Relaxed structures: Fm-3m Ar(111) on Fm-3m PbSe(100)

5 cells of Ar(111) on 3 of PbSe(100), with [1-21] along [001]; the film is strained by +0.7% and −3.1% in the plane and +1.2% along its normal. The learned potential PET-MAD placed the film on the substrate, for up to three pairs of terminations. DFT then relaxed up to 6 Å on each side of the interface, with the rest of the substrate held and the rest of the film rigid, and the same atoms of each slab alone.

The interface (Ar35Pb24Se24), relaxed in r2SCAN+rVV10:
83
Lattice="4.3452 4.3452 0 -8.6904 4.3452 0 0 0 57.6" pbc="T T F"
Se -4.348 4.338 7.032
Se -0.003 4.338 7.032
Se -4.348 8.683 7.032
Pb -2.178 2.171 7.052
Pb 2.167 2.171 7.052
Pb -2.178 6.516 7.052
Se -2.177 2.169 9.937
Se 2.168 2.169 9.937
Pb -4.349 4.345 9.929
Pb -0.004 4.345 9.929
Pb 4.342 4.345 9.929
Se -2.177 6.514 9.937
Se 0 0 13.138
Pb -2.173 2.173 13.138
Pb 2.173 2.173 13.138
Se -4.345 4.345 13.138
Se 0 4.345 13.138
Pb -2.173 6.518 13.138
Pb 0 0 16.211
Se -2.173 2.173 16.211
Se 2.173 2.173 16.211
Pb -4.345 4.345 16.211
Pb 0 4.345 16.211
Se -2.173 6.518 16.211
Se 0 0 19.283
Pb -2.173 2.173 19.283
Pb 2.173 2.173 19.283
Se -4.345 4.345 19.283
Se 0 4.345 19.283
Pb -2.173 6.518 19.283
Pb 0 0 22.356
Se -2.173 2.173 22.356
Se 2.173 2.173 22.356
Pb -4.345 4.345 22.356
Pb 0 4.345 22.356
Se -2.173 6.518 22.356
Se -4.357 4.339 25.533
Se -0.014 4.337 25.536
Se 4.332 4.337 25.535
Pb -2.181 2.165 25.555
Pb 2.163 2.165 25.554
Pb -2.182 6.51 25.556
Pb -4.351 4.329 28.433
Pb -0.001 4.335 28.437
Pb -4.347 8.679 28.437
Se -2.193 2.16 28.486
Se 2.156 2.161 28.484
Se -2.187 6.512 28.489
Ar -6.877 4.554 32.046
Ar 0.07 6.312 32.019
Ar -0.76 2.845 32.102
Ar 2.692 3.744 32.08
Ar -3.422 5.42 32.102
Ar -0.149 0.853 35.138
Ar -2.77 3.453 35.138
Ar 0.705 4.332 35.143
Ar -5.378 6.075 35.135
Ar -1.9 6.936 35.127
Ar -0.789 2.82 38.163
Ar 2.687 3.689 38.163
Ar -6.873 4.558 38.163
Ar -3.396 5.427 38.163
Ar 0.08 6.296 38.163
Ar -0.21 0.792 41.187
Ar -2.817 3.4 41.187
Ar 0.659 4.269 41.187
Ar -5.424 6.007 41.187
Ar -1.948 6.876 41.187
Ar -2.238 1.372 44.21
Ar 1.238 2.241 44.21
Ar -4.845 3.979 44.21
Ar -1.369 4.848 44.21
Ar -3.976 7.455 44.21
Ar -0.768 2.857 47.376
Ar 2.708 3.726 47.376
Ar -6.852 4.595 47.376
Ar -3.376 5.464 47.376
Ar 0.101 6.333 47.376
Ar -0.179 0.838 50.491
Ar -2.786 3.445 50.491
Ar 0.69 4.314 50.491
Ar -5.393 6.052 50.491
Ar -1.917 6.922 50.491

The strained slab of Fm-3m Ar(111) alone (Ar35), relaxed in r2SCAN+rVV10:
35
Lattice="4.3452 4.3452 0 -8.6904 4.3452 0 0 0 32" pbc="T T F"
Ar -0.748 2.881 6.736
Ar 2.733 3.753 6.737
Ar -6.829 4.622 6.737
Ar -3.354 5.487 6.74
Ar 0.119 6.357 6.738
Ar -0.188 0.834 9.836
Ar -2.783 3.442 9.838
Ar 0.688 4.309 9.836
Ar -5.393 6.046 9.837
Ar -1.918 6.921 9.833
Ar -0.804 2.794 12.937
Ar 2.673 3.663 12.937
Ar -6.887 4.532 12.937
Ar -3.411 5.401 12.937
Ar 0.065 6.27 12.937
Ar -0.224 0.766 15.96
Ar -2.831 3.373 15.96
Ar 0.645 4.242 15.96
Ar -5.439 5.98 15.96
Ar -1.962 6.849 15.96
Ar -2.252 1.345 18.984
Ar 1.224 2.214 18.984
Ar -4.859 3.952 18.984
Ar -1.383 4.821 18.984
Ar -3.99 7.429 18.984
Ar -0.783 2.83 22.15
Ar 2.694 3.699 22.15
Ar -6.866 4.568 22.15
Ar -3.39 5.437 22.15
Ar 0.086 6.306 22.15
Ar -0.194 0.812 25.264
Ar -2.801 3.419 25.264
Ar 0.675 4.288 25.264
Ar -5.408 6.026 25.264
Ar -1.932 6.895 25.264
